Relaxed surfaces of HfN4Ti4 (I4/m)

Miller indices refer to the conventional cell with roughly a = 6.8 Å, c = 4.2 Å. A slab's termination, or an adsorbate's site, needn't be the most stable one. Unless it was free, the lattice is the bulk crystal's, which may come from another functional.

A (001) slab (5 Hf, 20 N and 20 Ti atoms), relaxed in r2SCAN:
45
Lattice="6.8339 0 0 0 6.8339 0 0 0 23.4413" pbc="T T F"
N 2.092 0.732 7.397
N 6.102 2.092 7.397
N 0.732 4.742 7.397
N 4.742 6.102 7.397
Hf 0 0 7.502
Ti 4.175 1.23 7.607
Ti 1.23 2.659 7.607
Ti 5.604 4.175 7.607
Ti 2.659 5.604 7.607
Ti 2.124 0.716 9.612
N 4.111 1.328 9.624
Ti 6.118 2.124 9.612
N 1.328 2.723 9.624
Hf 3.417 3.417 9.63
N 5.506 4.111 9.624
Ti 0.716 4.71 9.612
N 2.723 5.506 9.624
Ti 4.71 6.118 9.612
Hf 0 0 11.721
N 2.088 0.711 11.721
Ti 4.158 1.25 11.721
N 6.123 2.088 11.721
Ti 1.25 2.675 11.721
Ti 5.584 4.158 11.721
N 0.711 4.746 11.721
Ti 2.675 5.584 11.721
N 4.746 6.123 11.721
Ti 2.124 0.716 13.829
N 4.111 1.328 13.818
Ti 6.118 2.124 13.829
N 1.328 2.723 13.818
Hf 3.417 3.417 13.811
N 5.506 4.111 13.818
Ti 0.716 4.71 13.829
N 2.723 5.506 13.818
Ti 4.71 6.118 13.829
Ti 4.175 1.23 15.835
Ti 1.23 2.659 15.835
Ti 5.604 4.175 15.835
Ti 2.659 5.604 15.835
Hf 0 0 15.939
N 2.092 0.732 16.044
N 6.102 2.092 16.044
N 0.732 4.742 16.044
N 4.742 6.102 16.044

A (130) slab (5 Hf, 20 N and 20 Ti atoms), relaxed in r2SCAN:
45
Lattice="4.2207 0 0 2.1103 10.8053 0 0 0 23.8698" pbc="T T F"
N 4.221 0.046 7.514
N 2.11 2.207 7.524
N 2.11 6.453 7.55
N 4.221 4.315 7.628
Hf 2.11 8.666 7.572
Ti 2.11 0.219 7.748
Ti 4.221 2.219 7.669
Ti 4.221 6.292 7.734
Ti 2.11 4.283 7.796
Ti 2.11 6.504 9.672
N 4.221 6.477 9.733
N 2.11 8.652 9.69
Hf 2.11 2.192 9.814
N 2.11 4.38 9.817
Ti 4.221 8.634 9.84
Ti 2.11 10.731 9.755
N 4.221 10.782 9.751
Ti 4.221 4.412 9.861
Ti 2.11 0.01 11.777
N 4.221 0.005 11.866
Hf 4.221 6.483 11.935
Ti 2.11 8.742 11.906
N 4.221 8.686 11.901
N 2.11 2.156 12.003
Ti 2.11 4.224 11.964
N 4.221 4.28 11.969
Ti 4.221 2.151 12.093
Ti 4.221 4.332 14.03
Ti 4.221 8.555 14.009
Ti 2.11 2.235 14.114
N 4.221 2.184 14.119
N 4.221 6.49 14.137
N 2.11 8.587 14.053
Hf 2.11 10.775 14.056
N 2.11 4.315 14.18
Ti 2.11 6.462 14.197
Ti 4.221 1.942 16.122
Ti 4.221 6.674 16.136
Ti 2.11 8.683 16.074
N 4.221 8.651 16.242
Ti 4.221 10.747 16.201
Hf 2.11 4.3 16.298
N 2.11 6.513 16.32
N 2.11 10.76 16.346
N 2.11 2.115 16.356

A (100) slab (4 Hf, 16 N and 16 Ti atoms), relaxed in r2SCAN with the first 15 atoms held:
36
Lattice="4.2207 0 0 0 6.8339 0 0 0 27.9661" pbc="T T F"
N 2.11 5.502 11.619
Ti 0 5.571 11.647
N 0 0.702 12.249
Ti 2.11 0.73 12.18
N 2.11 2.715 13.002
Ti 0 2.687 13.071
N 0 4.749 13.632
Ti 2.11 4.68 13.604
Hf 0 0 14.334
N 0 2.085 15.035
Ti 2.11 2.154 15.064
Ti 0 4.147 15.597
N 2.11 4.119 15.666
N 0 6.132 16.418
Ti 2.11 6.104 16.487
Hf 0 0.16 7.509
N 0 2.093 8.124
Ti 2.11 2.148 8.42
Ti 0 4.113 8.786
N 2.11 4.09 8.832
N 0 6.164 9.476
Ti 2.11 6.042 9.564
Ti 0 1.251 10.227
N 2.11 1.345 10.246
Hf 2.11 3.442 10.955
Ti 0 1.278 16.98
N 2.11 1.32 17.035
Hf 2.11 3.426 17.721
N 2.11 5.528 18.496
Ti 0 5.626 18.617
Ti 2.11 0.795 18.961
N 0 0.711 19.09
Ti 0 2.667 19.732
N 2.11 2.626 19.88
Ti 2.11 4.512 20.279
N 0 4.587 20.437

A (100) slab (8 Hf, 32 N and 32 Ti atoms), relaxed in r2SCAN:
72
Lattice="4.2207 0 0 0 13.6677 0 0 0 28.6677" pbc="T T F"
Hf 0 0.21 7.511
N 0 2.122 8.159
N 0 9.081 8.188
Ti 2.11 9.136 8.35
Ti 2.11 2.192 8.44
N 2.11 4.17 8.779
Ti 0 11.024 8.792
N 2.11 10.973 8.827
Ti 0 4.119 8.946
N 0 6.095 9.545
N 0 13.036 9.472
Ti 2.11 12.923 9.583
Ti 2.11 5.999 9.666
Ti 0 8.026 10.007
N 2.11 8.168 10.121
Ti 0 1.277 10.234
N 2.11 1.34 10.262
Hf 2.11 10.281 10.943
Hf 2.11 3.422 10.966
N 2.11 5.528 11.614
Ti 0 12.386 11.627
N 2.11 12.356 11.618
Ti 0 5.567 11.683
Ti 2.11 7.595 12.112
Ti 2.11 0.713 12.174
N 0 7.544 12.217
N 0 0.687 12.27
N 2.11 2.713 13.021
N 2.11 9.545 12.999
Ti 0 2.677 13.102
Ti 0 9.515 13.061
Ti 2.11 4.694 13.603
N 0 4.759 13.629
Ti 2.11 11.503 13.608
N 0 11.594 13.635
Hf 0 6.844 14.324
Hf 0 13.658 14.344
N 0 2.075 15.039
N 0 8.907 15.033
Ti 2.11 2.14 15.065
Ti 2.11 8.999 15.06
N 2.11 4.121 15.647
Ti 0 4.157 15.566
Ti 0 10.986 15.606
N 2.11 10.956 15.669
N 0 6.147 16.397
Ti 2.11 6.121 16.494
N 0 12.957 16.45
Ti 2.11 12.907 16.556
Ti 0 1.267 16.985
Ti 0 8.116 17.041
N 2.11 1.306 17.054
N 2.11 8.146 17.05
Hf 2.11 3.412 17.701
Hf 2.11 10.22 17.725
N 2.11 5.494 18.406
Ti 0 5.557 18.434
N 2.11 12.334 18.546
Ti 0 12.475 18.66
Ti 2.11 0.835 19.002
N 0 0.739 19.123
Ti 2.11 7.579 19.085
N 0 7.465 19.195
Ti 0 2.715 19.722
N 2.11 9.529 19.84
N 2.11 2.663 19.889
Ti 0 9.478 19.875
Ti 2.11 4.642 20.227
Ti 2.11 11.366 20.318
N 0 4.712 20.509
N 0 11.421 20.479
Hf 0 6.624 21.157

A (110) slab (3 Hf, 12 N and 12 Ti atoms), relaxed in r2SCAN with the first 9 atoms held:
27
Lattice="4.2207 0 0 2.1103 4.8323 0 0 0 28.5189" pbc="T T F"
N 2.11 2.862 12.332
Ti 4.221 2.793 12.361
N 4.221 0.978 13.325
Ti 2.11 1.007 13.393
Ti 2.11 3.825 14.148
N 4.221 3.854 14.216
N 2.11 1.97 15.209
Ti 4.221 2.039 15.18
Hf 2.11 0 16.187
N 4.221 2.743 7.498
Ti 2.11 2.704 7.672
N 2.11 0.994 8.483
Ti 4.221 1.039 8.627
Ti 4.221 3.884 9.192
N 2.11 3.851 9.327
N 4.221 1.974 10.366
Ti 2.11 2.085 10.406
Hf 2.11 4.824 11.342
Ti 2.11 2.821 17.162
N 4.221 2.856 17.163
N 2.11 0.977 18.134
Ti 4.221 0.945 18.177
Ti 4.221 3.761 19.007
N 2.11 3.857 19.162
Ti 2.11 1.928 19.857
N 4.221 1.924 20.069
Hf 4.221 0.143 20.982

A (101) slab (3 Hf, 12 N and 12 Ti atoms), relaxed in r2SCAN:
27
Lattice="5.273 0 0 0.8446 5.2049 0 0 0 25.0061" pbc="T T F"
Ti 3.668 4.771 7.708
N 5.259 3.616 7.876
Ti 1.65 2.47 8.312
N 3.479 1.19 8.505
Hf 0.071 0.046 8.824
N 2.677 4.005 9.257
Ti 4.335 2.711 9.5
N 0.915 1.707 10.007
Ti 2.564 0.516 10.358
Ti 1.898 3.265 11.07
N 3.536 2.091 11.404
Ti 5.346 1.037 11.821
N 2.617 4.964 12.156
Hf 4.428 3.768 12.503
N 0.967 2.572 12.85
Ti 2.666 1.294 13.185
N 4.477 0.24 13.602
Ti 1.685 4.27 13.936
Ti 5.448 1.814 14.649
N 1.824 0.623 15
Ti 4.522 4.824 15.506
N 0.906 3.531 15.75
Hf 2.668 2.285 16.182
N 4.533 1.141 16.501
Ti 1.934 5.065 16.694
N 3.598 3.919 17.13
Ti 5.189 2.764 17.298
